Relaxed structures from a DFT study of interstitial H near the interface of amorphous HfO2 on amorphous InGaZnO4

They can include metastable forms and reference structures, such as a clean host or a free molecule. Learned potentials proposed many of the starting structures, and made any amorphous part.

A periodic cell (Ga20HHf40In20O160Zn20, charge +1), relaxed in r2SCAN:
261
Lattice="11 0 0 0 11 0 0 0 26.3517" pbc="T T T"
O 7.886 1.051 0.056
O 6.05 8.399 0.106
In 1.722 9.317 0.23
O 4.365 5.706 0.438
O 5.19 0.085 0.468
Ga 0.856 4.338 0.714
O 3.432 8.266 0.671
In 9.549 2.146 0.903
O 10.369 5.595 0.875
Zn 5.23 2.025 0.994
O 0.212 7.959 1.118
O 7.632 9.778 1.532
Zn 6.977 7.494 1.587
O 7.178 5.425 1.678
In 4.842 9.56 1.818
O 0.741 10.292 1.849
In 1.882 1.038 1.902
In 9.696 9.551 1.859
O 0.737 2.83 1.974
O 1.833 5.355 1.993
Zn 7.262 0.594 2.061
O 3.653 2.153 2.192
Ga 8.991 5.51 2.228
In 3.634 6.596 2.207
O 8.785 7.454 2.298
O 6.616 2.414 2.355
Ga 0.652 6.77 2.473
O 9.224 3.664 2.638
O 9.25 0.863 2.661
O 5.359 7.74 2.782
O 3.204 10.442 2.828
Zn 2.947 3.774 2.888
Zn 6.195 4.204 2.884
O 1.99 7.819 3.136
O 5.849 10.848 3.398
O 4.514 4.871 3.46
O 10.46 5.931 3.639
Ga 1.621 9.609 3.574
Zn 4.239 0.937 3.7
Zn 8.152 2.436 3.833
In 0.104 3.845 3.781
O 10.335 9.285 3.927
O 1.228 0.607 4.092
O 7.673 5.974 4.508
In 9.128 7.596 4.514
In 10.195 0.37 4.594
O 1.994 3.987 4.585
In 5.794 7.165 4.743
Ga 6.84 10.36 4.838
O 6.789 3.248 5.025
O 3.68 6.796 4.957
O 7.294 8.632 4.996
O 8.176 0.649 5.238
O 10.207 2.628 5.187
O 3.75 1.733 5.381
O 2.071 9.418 5.44
In 3.67 4.772 5.537
Ga 7.283 4.795 5.864
Zn 5.446 2.141 6.048
In 2.034 0.619 6.071
Ga 3.009 7.992 6.127
O 5.979 0.064 6.331
O 5.66 5.582 6.313
O 9.932 7.511 6.472
O 10.97 10.734 6.496
O 4.763 8.447 6.728
Zn 0.402 8.794 6.753
Ga 10.652 3.043 6.927
Ga 7.735 0.937 7.086
O 0.081 4.754 7.439
O 8.358 4.885 7.367
O 1.839 7.423 7.417
Ga 4.879 10.122 7.474
O 1.019 1.916 7.597
O 3.307 4.436 7.563
Ga 9.776 6.093 7.582
O 9.207 2.148 7.745
O 6.465 2.222 7.693
Zn 5.603 6.944 7.714
O 3.151 10.739 7.698
Zn 1.768 5.576 8.037
O 8.462 10.573 8.098
In 10.407 0.386 8.431
O 7.209 7.224 8.73
O 0.596 9.528 8.842
In 7.818 3.44 8.863
Zn 2.096 2.217 9.121
O 5.748 10.381 9.052
Ga 4.25 4.504 9.222
O 4.522 6.407 9.225
Ga 2.377 9.998 9.232
O 10.224 6.673 9.341
In 7.55 9.156 9.269
Zn 5.535 1.358 9.445
O 3.971 2.666 9.584
O 6.133 4.444 9.968
O 2.369 5.397 10.04
O 3.647 8.903 9.961
Ga 10.895 8.325 10.072
O 7.257 1.872 10.21
O 2.213 0.45 10.294
O 10.145 0.933 10.405
Ga 3.15 7.144 10.426
O 8.956 3.951 10.613
In 6.287 6.555 10.59
O 9.274 9.036 10.628
Ga 9.596 5.676 10.775
O 1.39 2.709 10.913
O 1.4 7.888 11.069
O 6.468 8.732 11.102
Ga 4.913 9.827 11.1
In 8.37 0.567 11.336
O 5.084 0.659 11.316
Zn 0.7 0.606 11.544
Ga 1.665 4.384 11.502
In 3.434 1.865 11.585
Zn 6.954 3.273 11.587
O 8.163 6.404 11.659
O 4.462 6.76 11.829
O 10.996 5.182 11.868
O 3.511 4.044 12.145
In 9.897 3.191 12.433
H 5.309 4.348 12.564
In 8.591 8.431 12.568
O 0.309 9.96 12.559
O 4.228 9.408 12.795
O 8.008 2.109 12.857
Ga 1.099 8.348 12.936
O 6.161 4.352 13.041
Ga 3.637 5.639 13.012
O 8.048 10.465 13.019
O 10.858 1.558 13.185
O 2.715 1.058 13.347
O 10.463 7.464 13.337
O 2.112 6.661 13.427
Zn 5.555 8.304 13.524
O 1.231 3.945 13.575
Zn 7.759 5.777 13.663
O 9.422 4.585 13.946
O 7.228 7.611 13.861
Zn 10.329 10.737 13.962
Hf 0.21 5.706 14.131
Zn 3.333 10.356 14.171
Hf 1.473 2.154 14.47
Hf 7.431 0.954 14.604
O 4.259 5.631 14.733
O 1.855 8.827 14.727
O 5.648 2.254 15.056
Hf 5.581 4.232 15.366
Hf 3.014 7.259 15.418
O 4.732 8.305 15.361
O 8.996 10.889 15.36
O 0.692 0.337 15.509
O 7.314 5.088 15.492
O 8.442 2.345 15.69
O 6.104 10.843 15.732
O 2.916 2.693 15.845
O 1.624 5.741 15.808
O 0.114 2.815 15.916
O 10.154 6.011 15.879
O 3.331 10.769 16.063
Hf 9.141 4.262 16.162
Hf 4.529 1.284 16.532
Hf 10.009 1.183 16.557
Hf 5.875 9.086 16.84
Hf 1.27 9.783 16.753
O 7.504 8.002 16.946
O 10.778 8.271 17.115
O 2.38 7.918 17.204
O 5.384 4.309 17.31
Hf 0.529 6.409 17.433
Hf 1.753 3.376 17.489
O 10.846 4.353 17.639
O 10.487 10.628 17.797
O 8.252 4.67 17.897
O 5.056 7.444 17.914
O 5.847 1.496 18.043
Hf 6.715 6.149 18.191
Hf 9.024 8.752 18.155
O 9.306 1.988 18.278
O 3.458 2.305 18.267
O 2.228 10.312 18.366
O 2.068 5.182 18.534
O 7.914 10.388 18.514
O 5.084 9.959 18.551
O 1.006 2.011 18.658
Hf 3.522 8.546 19.056
Hf 5.208 3.24 19.155
O 8.086 7.218 19.245
Hf 9.798 3.775 19.29
O 10.55 6.181 19.305
Hf 9.671 0.418 19.638
Hf 2.548 0.877 19.701
O 5.792 5.323 19.707
O 1.647 7.812 19.726
Hf 6.301 0.279 19.763
O 9.972 9.044 19.954
O 6.828 2.53 20.175
O 4.549 1.294 20.379
Hf 1.353 5.805 20.371
O 8.579 4.777 20.486
O 0.51 0.208 20.617
O 2.989 9.963 20.631
O 9.679 2.209 20.743
O 0.376 4.068 20.703
O 4.251 7.622 20.676
O 4.148 3.841 20.788
O 8.103 0.169 20.9
Hf 9.233 6.655 20.934
Hf 0.767 9.161 21.07
O 2.253 2.035 21.392
O 5.98 9.939 21.456
Hf 4.647 5.731 21.599
Hf 7.532 3.559 21.76
O 0.129 7.034 21.752
Hf 0.358 2.259 21.875
O 7.919 7.827 21.878
O 2.523 5.939 21.977
Hf 4.116 2.351 22.328
O 6.49 5.217 22.278
Hf 4.171 9.239 22.274
Hf 7.89 9.782 22.392
O 2.071 8.695 22.609
O 10.081 9.562 22.561
O 4.019 0.24 22.846
O 8.922 5.586 22.833
O 6.155 2.437 22.883
O 5.078 7.393 23.101
O 4.134 4.301 23.21
O 8.724 2.873 23.253
O 0.592 0.826 23.444
O 0.405 3.412 23.52
Hf 1.516 6.967 23.456
Hf 7.228 6.725 23.567
O 8.509 0.114 24.004
O 7.241 8.768 24.111
O 3.255 2.134 24.303
Hf 9.678 4.416 24.351
Hf 10.391 10.42 24.376
O 3.955 9.275 24.515
O 6.116 0.309 24.566
Hf 7.315 1.986 24.576
O 0.075 6.022 24.588
O 2.936 6.343 24.701
Hf 4.12 0.251 24.875
O 5.877 5.837 24.888
O 0.602 8.626 24.882
Hf 1.193 2.065 24.997
Hf 3.984 4.345 25.18
O 8.482 6.352 25.236
Hf 4.566 7.418 25.32
O 8.215 3.612 25.595
O 5.553 3.066 25.733
Hf 7.261 10.021 25.789
O 10.795 0.796 25.92
O 10.725 3.332 25.919
Hf 10.145 7.273 25.865
O 9.292 9.249 25.9
O 2.241 3.693 26.009
O 2.376 0.387 26.113
Zn 6.821 4.81 26.243

A periodic cell (Ga20HHf40In20O160Zn20, charge +1), relaxed in r2SCAN:
261
Lattice="11 0 0 0 11 0 0 0 26.3517" pbc="T T T"
O 7.881 1.046 0.055
O 6.062 8.401 0.109
In 1.735 9.317 0.228
O 4.387 5.708 0.437
O 5.197 0.082 0.464
Ga 0.888 4.338 0.717
O 3.446 8.265 0.667
In 9.539 2.166 0.878
O 10.406 5.609 0.889
Zn 5.246 2.023 0.981
O 0.217 7.969 1.117
O 7.645 9.778 1.533
Zn 6.984 7.488 1.586
O 7.192 5.422 1.68
In 4.861 9.555 1.815
O 0.752 10.295 1.849
In 1.897 1.042 1.895
In 9.707 9.545 1.854
O 0.768 2.838 1.979
O 1.855 5.353 2.006
Zn 7.271 0.591 2.069
O 3.672 2.155 2.189
Ga 9.008 5.513 2.22
In 3.647 6.594 2.204
O 8.787 7.449 2.311
O 6.621 2.413 2.355
Ga 0.659 6.768 2.465
O 9.243 3.671 2.619
O 9.252 0.886 2.658
O 5.369 7.735 2.79
O 3.22 10.444 2.813
Zn 2.97 3.771 2.909
Zn 6.196 4.205 2.872
O 1.998 7.817 3.13
O 5.864 10.841 3.413
O 4.529 4.874 3.481
O 10.472 5.933 3.645
Ga 1.645 9.611 3.561
Zn 4.255 0.936 3.686
Zn 8.174 2.449 3.813
In 0.121 3.851 3.772
O 10.324 9.283 3.922
O 1.243 0.609 4.084
O 7.676 5.96 4.545
In 9.125 7.59 4.52
In 10.204 0.373 4.567
O 2.007 3.97 4.605
In 5.8 7.129 4.749
Ga 6.845 10.344 4.858
O 6.824 3.235 5.027
O 3.688 6.789 4.966
O 7.282 8.613 5.02
O 8.183 0.629 5.244
O 10.213 2.642 5.177
O 3.775 1.712 5.384
O 2.11 9.423 5.422
In 3.652 4.775 5.579
Ga 7.286 4.775 5.9
Zn 5.48 2.136 6.006
In 2.054 0.604 6.06
Ga 3.006 7.984 6.126
O 5.646 5.543 6.335
O 5.987 0.037 6.37
O 9.912 7.504 6.486
O 10.988 10.704 6.451
Zn 0.402 8.769 6.75
O 4.755 8.4 6.785
Ga 10.664 3.063 6.915
Ga 7.769 0.95 7.082
O 8.344 4.872 7.415
O 1.824 7.427 7.404
O 0.073 4.764 7.482
Ga 4.847 10.093 7.468
O 1.035 1.919 7.553
O 3.281 4.527 7.623
Ga 9.757 6.094 7.607
O 9.227 2.137 7.714
O 6.488 2.249 7.67
O 3.131 10.699 7.713
Zn 5.527 6.864 7.766
Zn 1.739 5.621 8.128
O 8.464 10.558 8.09
In 10.451 0.375 8.349
O 7.182 7.177 8.726
O 0.611 9.525 8.818
In 7.869 3.404 8.931
Zn 2.023 2.204 9.14
O 5.673 10.387 9.091
Zn 5.517 1.37 9.249
In 7.516 9.118 9.196
Ga 4.185 4.462 9.309
Ga 2.389 9.944 9.271
O 4.585 6.333 9.377
O 10.228 6.738 9.352
O 3.943 2.606 9.492
O 7.415 1.628 10.049
O 3.673 8.858 10.018
O 6.087 4.241 10.139
Ga 10.886 8.385 10.078
O 2.375 5.428 10.172
O 2.244 0.419 10.308
O 10.326 0.975 10.296
O 9.085 3.985 10.516
In 6.363 6.482 10.62
Ga 3.164 7.134 10.611
O 9.244 9.161 10.586
Ga 9.644 5.714 10.791
O 1.44 2.745 10.932
Ga 4.997 9.932 11.033
In 8.612 0.374 11.142
O 1.373 7.968 11.099
O 6.519 8.787 11.087
O 5.18 0.876 11.325
Zn 6.361 2.618 11.38
Zn 0.736 0.673 11.621
In 3.369 1.841 11.565
O 8.2 6.471 11.636
Ga 1.667 4.396 11.676
O 10.961 5.202 11.952
O 4.584 6.764 11.982
O 3.559 3.923 12.105
In 9.529 3.27 12.472
In 8.537 8.484 12.536
O 0.175 9.997 12.545
O 4.291 9.607 12.72
O 7.54 2.386 12.901
Ga 4.431 5.22 12.951
Ga 0.985 8.377 12.972
O 8.099 10.633 12.953
O 10.605 1.66 13.152
H 6.729 3.8 13.161
O 2.468 1.016 13.256
O 6.247 4.66 13.347
O 1.971 6.725 13.438
O 10.337 7.505 13.366
Zn 5.445 8.286 13.418
O 1.228 3.961 13.605
O 7.181 7.752 13.874
Zn 10.165 10.786 13.933
O 9.304 4.654 14.03
Zn 7.818 5.989 13.999
Hf 0.197 5.735 14.13
Zn 3.229 10.365 14.114
Hf 1.322 2.156 14.466
Hf 7.302 1.024 14.592
O 1.819 8.907 14.689
O 4.207 5.52 14.757
O 5.545 2.333 15.097
Hf 2.941 7.182 15.255
O 4.671 8.245 15.257
O 8.834 10.914 15.366
O 0.56 0.342 15.471
Hf 5.601 4.289 15.537
O 8.318 2.405 15.683
O 5.999 10.877 15.681
O 2.771 2.603 15.848
O 7.271 5.296 15.843
O 1.599 5.704 15.818
O 10.958 2.818 15.897
O 10.147 6.028 15.922
O 3.258 10.767 16.018
Hf 9.177 4.268 16.254
Hf 9.89 1.159 16.546
Hf 4.457 1.27 16.541
Hf 5.819 9.043 16.734
Hf 1.275 9.791 16.699
O 7.509 8.09 16.91
O 2.376 7.905 17.109
O 10.784 8.287 17.112
O 5.264 4.309 17.42
Hf 1.74 3.369 17.509
Hf 0.575 6.445 17.454
O 10.871 4.358 17.649
O 10.463 10.638 17.787
O 5.084 7.417 17.866
O 5.82 1.489 18.025
O 8.299 4.602 18.015
Hf 9.027 8.783 18.128
Hf 6.755 6.126 18.162
O 9.305 2.006 18.284
O 3.433 2.277 18.265
O 2.222 10.307 18.334
O 2.1 5.166 18.544
O 5.081 9.943 18.465
O 7.95 10.44 18.534
O 0.987 2.033 18.709
Hf 3.532 8.52 18.995
Hf 5.191 3.208 19.189
O 8.125 7.204 19.189
Hf 9.839 3.782 19.326
O 10.58 6.14 19.321
Hf 9.673 0.433 19.636
Hf 6.309 0.264 19.733
Hf 2.539 0.854 19.697
O 5.854 5.301 19.72
O 1.651 7.788 19.661
O 9.977 9 19.95
O 6.834 2.491 20.164
O 4.545 1.284 20.367
Hf 1.388 5.785 20.377
O 0.518 0.183 20.611
O 8.645 4.777 20.566
O 4.26 7.604 20.627
O 2.998 9.933 20.591
O 0.428 4.057 20.742
O 9.692 2.207 20.758
O 4.142 3.842 20.801
O 8.109 0.176 20.908
Hf 9.258 6.688 20.924
Hf 0.785 9.136 21.033
O 2.266 2.006 21.398
O 5.98 9.931 21.414
Hf 4.682 5.735 21.589
Hf 7.52 3.537 21.735
O 0.164 7.044 21.741
O 7.898 7.835 21.845
Hf 0.378 2.248 21.879
O 2.556 5.953 21.983
Hf 4.182 9.228 22.24
Hf 4.118 2.339 22.332
O 6.52 5.204 22.293
Hf 7.898 9.785 22.38
O 2.083 8.701 22.587
O 10.071 9.555 22.558
O 4.029 0.221 22.833
O 6.155 2.416 22.876
O 8.972 5.676 22.874
O 5.089 7.389 23.071
O 4.153 4.294 23.214
O 8.709 2.912 23.25
O 0.608 0.818 23.448
O 0.408 3.402 23.524
Hf 1.538 6.977 23.454
Hf 7.257 6.73 23.561
O 8.517 0.124 24.001
O 7.257 8.768 24.107
O 3.264 2.116 24.296
Hf 9.697 4.423 24.345
Hf 10.398 10.42 24.365
O 3.963 9.261 24.502
O 6.122 0.303 24.561
Hf 7.312 1.99 24.574
O 0.102 6.024 24.593
O 2.955 6.345 24.703
Hf 4.127 0.234 24.863
O 5.896 5.847 24.882
O 0.618 8.631 24.876
Hf 1.204 2.063 25.002
Hf 4.009 4.349 25.179
O 8.489 6.344 25.277
Hf 4.583 7.42 25.313
O 8.251 3.595 25.616
O 5.579 3.065 25.719
Hf 7.273 10.023 25.786
O 10.793 0.808 25.917
O 10.752 3.35 25.922
Hf 10.161 7.274 25.86
O 9.304 9.25 25.896
O 2.27 3.686 26.008
O 2.384 0.382 26.108
Zn 6.869 4.833 26.227

A periodic cell (Ga20HHf40In20O160Zn20, charge +1), relaxed in r2SCAN:
261
Lattice="11 0 0 0 11 0 0 0 26.3517" pbc="T T T"
O 7.879 1.044 0.053
O 6.054 8.402 0.107
In 1.726 9.317 0.234
O 4.373 5.71 0.444
O 5.184 0.087 0.462
Ga 0.871 4.345 0.716
O 3.437 8.267 0.672
In 9.531 2.168 0.888
O 10.38 5.602 0.883
Zn 5.231 2.025 0.991
O 0.216 7.966 1.117
O 7.63 9.781 1.534
Zn 6.981 7.502 1.592
O 7.181 5.432 1.685
In 4.841 9.567 1.816
O 0.739 10.299 1.844
In 1.879 1.044 1.901
In 9.697 9.565 1.854
O 0.755 2.846 1.98
O 1.841 5.367 1.992
Zn 7.265 0.6 2.059
O 3.656 2.154 2.188
Ga 8.994 5.519 2.229
In 3.637 6.604 2.215
O 6.626 2.425 2.34
O 8.791 7.463 2.296
Ga 0.652 6.775 2.472
O 9.255 0.868 2.644
O 9.227 3.671 2.633
O 5.362 7.751 2.782
O 3.197 10.444 2.822
Zn 2.943 3.773 2.887
Zn 6.19 4.21 2.885
O 1.984 7.829 3.137
O 5.843 10.86 3.389
O 4.507 4.875 3.457
O 10.459 5.938 3.642
Ga 1.611 9.619 3.571
Zn 4.226 0.935 3.699
Zn 8.15 2.449 3.825
In 0.104 3.854 3.779
O 10.336 9.297 3.923
O 1.223 0.619 4.089
O 7.669 5.997 4.508
In 9.13 7.609 4.512
In 10.19 0.383 4.585
O 1.992 3.996 4.585
In 5.796 7.191 4.746
Ga 6.835 10.377 4.829
O 3.683 6.818 4.942
O 6.775 3.274 5.003
O 7.298 8.654 4.992
O 8.164 0.677 5.215
O 10.194 2.638 5.177
O 3.737 1.73 5.378
O 2.068 9.437 5.436
In 3.662 4.798 5.528
Ga 7.269 4.814 5.855
Zn 5.431 2.164 6.026
In 2.025 0.623 6.076
Ga 3.001 8.008 6.114
O 5.969 0.081 6.32
O 5.649 5.601 6.311
O 9.923 7.521 6.474
O 10.959 10.741 6.488
O 4.753 8.468 6.718
Zn 0.395 8.803 6.747
Ga 10.643 3.051 6.914
Ga 7.719 0.963 7.064
O 0.076 4.76 7.427
O 8.348 4.9 7.355
O 1.825 7.432 7.393
Ga 4.87 10.143 7.466
O 1.001 1.921 7.582
O 3.295 4.476 7.553
Ga 9.772 6.098 7.576
O 9.197 2.161 7.737
O 6.45 2.25 7.666
Zn 5.565 6.96 7.713
O 3.138 10.738 7.713
Zn 1.755 5.601 8.04
O 8.447 10.585 8.046
In 10.388 0.381 8.422
O 7.193 7.266 8.694
In 7.814 3.456 8.833
O 0.592 9.522 8.832
Zn 2.016 2.269 9.135
O 5.731 10.407 9.05
Ga 4.214 4.529 9.217
O 4.504 6.439 9.243
In 7.547 9.195 9.243
Ga 2.369 9.994 9.246
O 10.213 6.645 9.344
Zn 5.484 1.395 9.433
O 3.917 2.685 9.566
O 6.121 4.488 9.943
Ga 10.895 8.304 10.049
O 3.63 8.903 10.011
O 2.381 5.399 10.053
O 7.195 1.933 10.184
O 2.129 0.457 10.291
O 10.076 0.895 10.391
In 6.307 6.604 10.545
Ga 3.145 7.133 10.507
O 8.91 3.968 10.64
O 9.266 9.002 10.573
Ga 9.561 5.694 10.804
O 1.253 2.746 10.886
O 1.383 7.87 11.068
O 6.486 8.768 11.095
Ga 4.918 9.846 11.099
O 5.04 0.679 11.305
In 8.291 0.677 11.346
Zn 0.61 0.556 11.548
Zn 6.969 3.441 11.513
Ga 1.627 4.409 11.511
In 3.342 1.823 11.553
O 8.119 6.405 11.693
O 10.97 5.206 11.884
O 4.535 6.698 11.866
O 3.332 3.905 12.163
In 9.91 3.215 12.474
In 8.584 8.493 12.512
O 0.225 9.893 12.552
O 4.245 9.403 12.789
O 7.915 2.209 12.856
Ga 4.208 5.259 12.918
Ga 1.045 8.284 12.947
O 8.018 10.528 13.001
O 5.896 4.205 13.069
O 10.772 1.502 13.187
O 2.637 1.007 13.324
H 5.633 3.291 13.296
O 2.057 6.649 13.432
O 10.377 7.434 13.353
Zn 5.552 8.291 13.524
O 1.073 3.861 13.603
Zn 8.01 5.984 13.886
O 7.269 7.713 13.89
O 9.406 4.595 13.994
Zn 10.284 10.687 13.973
Hf 0.261 5.693 14.141
Zn 3.284 10.319 14.147
Hf 1.418 2.09 14.483
Hf 7.415 0.962 14.602
O 4.285 5.57 14.729
O 1.839 8.842 14.712
O 5.624 2.312 15.053
Hf 2.99 7.186 15.293
O 4.724 8.242 15.347
O 8.945 10.865 15.368
O 0.647 0.303 15.51
Hf 5.623 4.277 15.506
O 7.339 5.152 15.563
O 8.413 2.342 15.705
O 6.072 10.86 15.713
O 2.869 2.641 15.842
O 1.654 5.68 15.826
O 0.066 2.775 15.947
O 10.19 6.002 15.901
O 3.318 10.751 16.047
Hf 9.201 4.235 16.203
Hf 4.51 1.265 16.526
Hf 9.97 1.143 16.573
Hf 1.297 9.746 16.732
Hf 5.866 9.056 16.805
O 7.523 8.03 16.947
O 2.399 7.88 17.143
O 10.797 8.261 17.125
O 5.372 4.339 17.406
Hf 1.754 3.355 17.496
Hf 0.581 6.413 17.45
O 10.872 4.346 17.652
O 10.481 10.609 17.816
O 8.28 4.655 17.923
O 5.097 7.431 17.932
O 5.841 1.492 18.03
Hf 6.743 6.147 18.246
Hf 9.046 8.765 18.152
O 9.321 1.995 18.291
O 3.461 2.286 18.261
O 2.24 10.287 18.354
O 5.093 9.949 18.517
O 7.942 10.41 18.529
O 2.097 5.154 18.551
O 1.015 1.998 18.682
Hf 3.536 8.52 19.033
Hf 5.201 3.212 19.191
O 8.116 7.224 19.249
Hf 9.819 3.786 19.313
O 10.574 6.149 19.317
Hf 9.677 0.425 19.65
Hf 2.552 0.855 19.698
O 1.657 7.787 19.691
Hf 6.312 0.264 19.752
O 5.827 5.314 19.761
O 9.984 9.004 19.967
O 6.838 2.51 20.172
O 4.555 1.287 20.372
Hf 1.381 5.785 20.38
O 8.6 4.785 20.514
O 0.518 0.189 20.62
O 2.996 9.94 20.617
O 0.403 4.056 20.722
O 4.255 7.608 20.667
O 9.687 2.212 20.76
O 4.144 3.834 20.805
O 8.11 0.169 20.91
Hf 9.26 6.673 20.945
Hf 0.787 9.141 21.055
O 2.265 2.012 21.392
O 5.985 9.93 21.436
Hf 4.665 5.728 21.62
Hf 7.533 3.548 21.756
O 0.159 7.035 21.753
Hf 0.375 2.248 21.881
O 7.916 7.825 21.874
O 2.541 5.937 21.992
Hf 4.118 2.339 22.338
O 6.509 5.2 22.31
Hf 4.181 9.228 22.263
Hf 7.899 9.779 22.394
O 2.083 8.693 22.604
O 10.079 9.556 22.564
O 4.026 0.227 22.84
O 8.956 5.622 22.85
O 6.157 2.422 22.875
O 5.089 7.385 23.095
O 4.146 4.292 23.224
O 8.711 2.894 23.266
O 0.603 0.82 23.448
O 0.407 3.405 23.522
Hf 1.529 6.97 23.465
Hf 7.247 6.723 23.572
O 8.513 0.116 24.003
O 7.25 8.764 24.114
O 3.258 2.118 24.301
Hf 9.689 4.419 24.358
Hf 10.394 10.421 24.375
O 3.96 9.264 24.51
O 6.117 0.304 24.561
Hf 7.306 1.988 24.582
O 0.09 6.022 24.598
O 2.948 6.34 24.707
Hf 4.119 0.238 24.872
O 5.89 5.842 24.897
O 0.609 8.627 24.881
Hf 1.198 2.062 25.004
Hf 3.998 4.35 25.192
O 8.49 6.338 25.254
Hf 4.577 7.417 25.326
O 8.239 3.595 25.625
O 5.568 3.064 25.726
Hf 7.264 10.021 25.788
O 10.787 0.807 25.918
O 10.743 3.344 25.922
Hf 10.152 7.275 25.869
O 9.296 9.25 25.901
O 2.257 3.687 26.014
O 2.374 0.383 26.109
Zn 6.848 4.818 26.245
